Relaxed structures: R-3m RbLaS2(0001) on P63/mmc MoSe2(0001)

4 cells of RbLaS2(0001) on 7 of MoSe2(0001), with [2-1-10] along [5-4-10]; the film is strained by +1.9% and +1.9% in the plane and −1.6% along its normal. The learned potential PET-MAD placed the film on the substrate, for up to three pairs of terminations. DFT then relaxed up to 6 Å on each side of the interface, with the rest of the substrate held and the rest of the film rigid, and the same atoms of each slab alone.

The interface (12 La, 28 Mo, 12 Rb, 24 S and 56 Se atoms), relaxed in r2SCAN+rVV10:
132
Lattice="-1.655 8.5995 0 -6.6199 -5.733 0 0 0 61.44" pbc="T T F"
Se -6.615 -1.911 6.818
Se -3.305 -1.911 6.818
Se -4.96 0.955 6.818
Se -1.65 0.955 6.818
Se -6.615 3.822 6.818
Se -3.305 3.822 6.818
Se -1.65 6.688 6.818
Mo -6.617 -3.823 8.473
Mo -4.962 -0.956 8.473
Mo -1.652 -0.956 8.473
Mo -6.617 1.91 8.473
Mo -3.307 1.91 8.473
Mo -4.962 4.777 8.473
Mo -1.652 4.777 8.473
Se -6.617 -1.912 10.122
Se -3.307 -1.912 10.122
Se -4.962 0.954 10.122
Se -1.653 0.954 10.122
Se -6.617 3.821 10.122
Se -3.308 3.821 10.122
Se -1.653 6.687 10.122
Se -6.62 -3.822 13.407
Se -4.965 -0.955 13.407
Se -1.655 -0.956 13.407
Se -6.62 1.911 13.407
Se -3.31 1.911 13.407
Se -4.965 4.777 13.407
Se -1.655 4.777 13.407
Mo -6.62 -1.911 15.066
Mo -3.31 -1.911 15.066
Mo -4.965 0.956 15.066
Mo -1.655 0.955 15.066
Mo -6.62 3.822 15.066
Mo -3.31 3.822 15.066
Mo -1.655 6.689 15.066
Se -6.62 -3.822 16.725
Se -4.965 -0.955 16.725
Se -1.655 -0.956 16.725
Se -6.62 1.911 16.725
Se -3.31 1.911 16.725
Se -4.965 4.777 16.725
Se -1.655 4.777 16.725
Se -6.62 -1.911 19.97
Se -3.31 -1.911 19.97
Se -4.965 0.956 19.97
Se -1.655 0.955 19.97
Se -6.62 3.822 19.97
Se -3.31 3.822 19.97
Se -1.655 6.689 19.97
Mo -6.62 -3.822 21.629
Mo -4.965 -0.955 21.629
Mo -1.655 -0.956 21.629
Mo -6.62 1.911 21.629
Mo -3.31 1.911 21.629
Mo -4.965 4.777 21.629
Mo -1.655 4.777 21.629
Se -6.62 -1.911 23.288
Se -3.31 -1.911 23.288
Se -4.965 0.956 23.288
Se -1.655 0.955 23.288
Se -6.62 3.822 23.288
Se -3.31 3.822 23.288
Se -1.655 6.689 23.288
Se -6.594 -3.828 26.514
Se -4.938 -0.964 26.518
Se -1.627 -0.961 26.524
Se -6.591 1.911 26.517
Se -3.279 1.909 26.517
Se -4.938 4.777 26.519
Se -1.633 4.772 26.518
Mo -6.6 -1.924 28.172
Mo -3.282 -1.921 28.18
Mo -4.932 0.953 28.169
Mo -1.625 0.954 28.178
Mo -6.593 3.827 28.176
Mo -3.29 3.817 28.18
Mo -1.623 6.68 28.176
Se -6.593 -3.825 29.838
Se -4.953 -0.961 29.815
Se -1.618 -0.96 29.828
Se -6.579 1.917 29.817
Se -3.282 1.906 29.834
Se -4.941 4.775 29.843
Se -1.631 4.764 29.828
Rb -3.439 -0.604 32.933
Rb -7.64 0.779 32.931
S -4.256 -2.929 34.947
S -0.978 -0.152 34.885
S -5.127 1.279 34.87
S -1.785 4.224 34.962
La -2.616 1.825 36.322
La -6.748 3.263 36.311
La -5.937 -1.083 36.421
La -3.455 6.084 36.431
S -6.769 -3.485 37.858
S -3.441 -0.557 37.884
S -7.573 0.878 37.881
S -4.289 3.681 37.861
Rb -4.277 -2.975 40.114
Rb -0.967 -0.109 40.114
Rb -5.104 1.324 40.114
Rb -1.794 4.191 40.114
S -5.931 -1.065 42.366
S -2.622 1.801 42.366
S -6.759 3.235 42.366
S -3.449 6.101 42.366
La -6.758 -3.452 43.855
La -3.448 -0.586 43.855
La -7.586 0.848 43.855
La -4.276 3.714 43.855
S -4.276 -2.975 45.347
S -0.966 -0.108 45.347
S -5.103 1.325 45.347
S -1.793 4.191 45.347
Rb -5.932 -1.064 47.597
Rb -2.622 1.802 47.597
Rb -6.759 3.235 47.597
Rb -3.449 6.102 47.597
S -6.749 -3.423 49.813
S -3.46 -0.616 49.806
S -7.598 0.817 49.806
S -4.266 3.743 49.813
La -0.958 -0.086 51.249
La -5.095 1.348 51.249
La -4.282 -3 51.347
La -1.8 4.167 51.347
S -2.632 1.775 52.743
S -6.769 3.208 52.743
S -5.917 -1.021 52.812
S -3.434 6.145 52.812
Rb -3.433 -0.55 54.731
Rb -7.571 0.884 54.731

The strained slab of R-3m RbLaS2(0001) alone (12 La, 12 Rb and 24 S atoms), relaxed in r2SCAN+rVV10:
48
Lattice="-1.655 8.5995 0 -6.6199 -5.733 0 0 0 35.84" pbc="T T F"
Rb -3.461 -0.637 7.037
Rb -7.597 0.796 7.037
S -0.975 -0.15 8.917
S -5.112 1.284 8.918
S -4.255 -2.929 9.017
S -1.772 4.237 9.017
La -2.604 1.835 10.393
La -6.741 3.269 10.392
La -5.931 -1.079 10.507
La -3.448 6.088 10.506
S -6.764 -3.482 11.923
S -3.428 -0.54 11.944
S -7.566 0.892 11.944
S -4.282 3.684 11.923
Rb -4.272 -2.968 14.178
Rb -0.962 -0.101 14.178
Rb -5.099 1.332 14.178
Rb -1.789 4.199 14.178
S -5.927 -1.057 16.43
S -2.617 1.809 16.43
S -6.754 3.242 16.43
S -3.444 6.109 16.43
La -6.753 -3.444 17.919
La -3.443 -0.578 17.919
La -7.581 0.855 17.919
La -4.271 3.722 17.919
S -4.271 -2.967 19.411
S -0.961 -0.1 19.411
S -5.098 1.333 19.411
S -1.788 4.199 19.411
Rb -5.927 -1.057 21.661
Rb -2.617 1.81 21.661
Rb -6.754 3.243 21.661
Rb -3.444 6.11 21.661
S -6.744 -3.416 23.877
S -3.455 -0.608 23.87
S -7.593 0.825 23.87
S -4.261 3.751 23.877
La -0.953 -0.078 25.314
La -5.09 1.355 25.314
La -4.277 -2.992 25.411
La -1.795 4.175 25.411
S -2.627 1.783 26.808
S -6.765 3.216 26.808
S -5.912 -1.013 26.877
S -3.429 6.153 26.877
Rb -3.428 -0.542 28.796
Rb -7.566 0.892 28.796
